Relaxed point defects in Co2Ag2O7 (Fd-3m)

Each is one defect in a periodic cell, named by the atoms that it adds and removes. Nearby atoms may have rearranged, and its site needn't be the most stable one. Unless it was free, the lattice is the bulk crystal's, which may come from another functional.

One O vacancy (Ag16Co16O55, net moment 26.6 μB), relaxed in r2SCAN:
87
Lattice="0 9.6102 0 -9.6102 0 0 0 0 9.6102" pbc="T T T"
Ag -4.792 0 0
Co 0 0 0
Co -7.208 2.403 0.006
Ag -2.403 2.389 0
Co -4.805 4.805 0.006
Ag 0 4.818 0
Ag -7.221 7.208 0
Co -2.403 7.207 0
O -6.006 3.604 0.737
O -1.201 8.409 0.692
O -6.501 1.209 1.209
O -3.558 1.156 1.156
O -0.679 1.205 1.205
O -8.401 3.109 1.209
O -3.612 4.099 1.209
O -5.511 5.998 1.209
O -1.724 6.003 1.205
O -8.454 6.052 1.156
O -3.608 7.886 1.205
O -8.405 8.932 1.205
O -1.201 3.604 1.719
O -6.006 8.409 1.719
Co -7.208 0.006 2.403
Ag -2.403 0 2.389
Co -9.604 2.403 2.403
Co -2.409 4.805 2.403
Co -4.805 7.202 2.403
Ag 0 7.208 2.389
Ag -4.916 2.513 2.513
Ag -7.097 4.694 2.513
O -8.401 1.209 3.109
O -3.612 5.998 3.109
O -6.006 0.737 3.604
O -1.201 1.719 3.604
O -8.873 3.604 3.604
O -3.14 3.604 3.604
O -1.201 5.489 3.604
O -6.006 6.471 3.604
O -7.891 8.409 3.604
O -4.121 8.409 3.604
O -1.201 8.409 3.604
O -3.612 1.209 4.099
O -8.401 5.998 4.099
Ag -7.097 2.513 4.694
Ag -4.916 4.694 4.694
Co -4.805 0.006 4.805
Ag 0 0 4.818
Co -2.409 2.403 4.805
Co -9.604 4.805 4.805
Co -7.208 7.202 4.805
Ag -2.403 7.208 4.818
O -1.201 3.604 5.489
O -6.006 8.409 5.489
O -5.511 1.209 5.998
O -1.724 1.205 6.003
O -3.612 3.109 5.998
O -8.401 4.099 5.998
O -6.501 5.998 5.998
O -0.679 6.003 6.003
O -8.405 7.886 6.003
O -3.608 8.932 6.003
O -8.454 1.156 6.052
O -3.558 6.052 6.052
O -6.006 3.604 6.471
O -1.201 8.409 6.515
Ag -7.221 0 7.208
Co -2.403 0 7.207
Co -4.805 2.403 7.202
Ag 0 2.389 7.208
Co -7.208 4.805 7.202
Ag -2.403 4.818 7.208
Ag -4.792 7.208 7.208
Co 0 7.207 7.207
O -3.608 1.205 7.886
O -8.405 6.003 7.886
O -1.201 0.692 8.409
O -6.006 1.719 8.409
O -7.891 3.604 8.409
O -4.121 3.604 8.409
O -1.201 3.604 8.409
O -6.006 5.489 8.409
O -1.201 6.515 8.409
O -8.918 8.409 8.409
O -6.006 8.409 8.409
O -3.095 8.409 8.409
O -8.405 1.205 8.932
O -3.608 6.003 8.932
